Relaxed surfaces of Ta5Ge3 (I4/mcm)

Miller indices refer to the conventional cell with roughly a = 6.6 Å, c = 12.0 Å. A slab's termination, or an adsorbate's site, needn't be the most stable one. Unless it was free, the lattice is the bulk crystal's, which may come from another functional.

A (213) slab with OH added as an adsorbate (Ge48HOTa80), relaxed in r2SCAN with the first 65 atoms held:
130
Lattice="14.8191 0 0 -2.9638 14.9539 0 0 0 24.432" pbc="T T F"
Ta 11.878 14.613 6.409
Ge 10.592 0.665 6.83
Ge 7.032 0.716 6.855
Ge 1.997 1.201 6.937
Ge 8.863 4.174 6.914
Ge 9.161 8.122 6.859
Ge 5.538 8.189 6.866
Ge 7.404 11.653 6.909
Ta 4.563 5.754 7.24
Ge 0.393 8.532 7.194
Ta 3.117 13.208 7.226
Ge 13.004 1.181 7.281
Ta 0.043 3.054 7.306
Ge 11.61 8.616 7.308
Ta -1.435 10.614 7.316
Ta -0.474 13.469 7.446
Ta 4.504 0.709 7.47
Ta 1.145 5.941 7.452
Ta 2.989 8.214 7.463
Ta 11.285 3.221 7.626
Ta 6.4 3.403 7.594
Ta 9.824 10.661 7.624
Ta 4.928 10.865 7.597
Ta 9.264 13.516 7.61
Ta 10.707 6.033 7.665
Ta 5.894 13.827 7.746
Ge 13.287 5.097 7.777
Ta 7.366 6.354 7.762
Ta 2.882 3.594 8.014
Ta 1.421 11.041 8.011
Ge 11.754 12.514 7.958
Ta 7.387 9.297 8.45
Ta 8.865 1.821 8.468
Ta 14.815 0.011 9.111
Ta 13.303 7.48 9.076
Ge 1.489 13.412 9.296
Ge 4.724 2.371 9.412
Ge 2.98 5.932 9.353
Ge 3.264 9.854 9.434
Ge 1.11 2.405 9.53
Ge -0.383 9.887 9.522
Ta 6.436 0.321 9.604
Ta 11.372 0.294 9.59
Ta 8.908 4.783 9.572
Ta 4.959 7.798 9.626
Ta 9.874 7.775 9.6
Ta 7.445 12.281 9.566
Ta 13.32 2.652 9.667
Ta 11.832 10.112 9.69
Ta 0.44 5.042 9.906
Ta 5.453 4.978 9.868
Ta -1.028 12.524 9.939
Ta 3.987 12.466 9.859
Ta 2.895 0.531 9.999
Ge 10.734 2.788 10.02
Ta 1.412 8.01 9.967
Ge 9.23 10.265 10.029
Ge 7.144 2.892 10.105
Ge 5.688 10.368 10.117
Ta 11.825 5.302 10.213
Ta 10.334 12.758 10.277
Ge 5.915 14.338 10.428
Ge 7.387 6.844 10.456
Ta 2.966 3.517 10.978
Ta 1.48 11.009 10.954
Ge 13.352 0.193 11.503
Ge 11.875 7.683 11.478
Ta 8.949 1.757 11.666
Ta 7.441 9.228 11.72
Ge 13.576 4.156 11.817
Ge 12.12 11.636 11.827
Ge 10.041 4.263 11.891
Ge 8.524 11.766 11.913
Ta 1.548 13.995 11.932
Ta 5.466 1.996 11.995
Ta 3.035 6.516 11.966
Ta 4.005 9.487 12.028
Ta 0.459 2.059 12.076
Ta -1.007 9.547 12.066
Ta 7.435 4.419 12.237
Ta 5.938 11.878 12.241
Ta -0.514 6.727 12.305
Ta 9.386 6.746 12.332
Ta -1.991 14.207 12.33
Ta 7.884 14.291 12.348
Ta 11.826 2.254 12.362
Ge 4.831 4.637 12.41
Ta 10.354 9.746 12.359
Ge 3.33 12.121 12.404
Ge 1.18 4.672 12.5
Ge -0.281 12.156 12.52
Ge 2.959 1.113 12.642
Ge 1.466 8.597 12.581
Ta 4.431 14.516 12.761
Ta 5.957 7.05 12.857
Ta 11.876 5.229 13.482
Ta 10.396 12.718 13.458
Ge 7.492 1.993 13.948
Ta 3.026 3.484 13.922
Ta 1.558 10.939 13.923
Ta 13.348 0.698 14.19
Ta 11.893 8.172 14.173
Ge 5.973 9.435 14.157
Ta -0.489 3.658 14.339
Ta 9.427 3.864 14.274
Ta 8.556 8.502 14.259
Ta -1.96 11.128 14.336
Ta 7.987 11.302 14.305
Ta 4.916 1.05 14.504
Ta 1.455 6.314 14.47
Ta 3.3 8.586 14.482
Ge 6.253 13.328 14.516
Ta -0.059 13.816 14.463
Ta 9.939 0.996 14.552
Ta 5.884 3.909 14.615
Ge 7.65 5.91 14.627
Ta 4.389 11.48 14.629
Ta 1.314 1.326 14.703
Ge 4.051 5.991 14.737
Ta -0.122 8.776 14.691
Ge 11.846 2.875 15.019
Ge 10.404 10.358 15.018
Ge 2.458 13.348 14.99
Ge -1.092 6.337 15.063
Ge 10.096 6.407 15.062
Ge -2.595 13.816 15.078
Ge 8.67 13.834 15.12
Ta 4.518 14.848 15.576
O 9.054 0.762 16.594
H 9.026 1.553 17.139
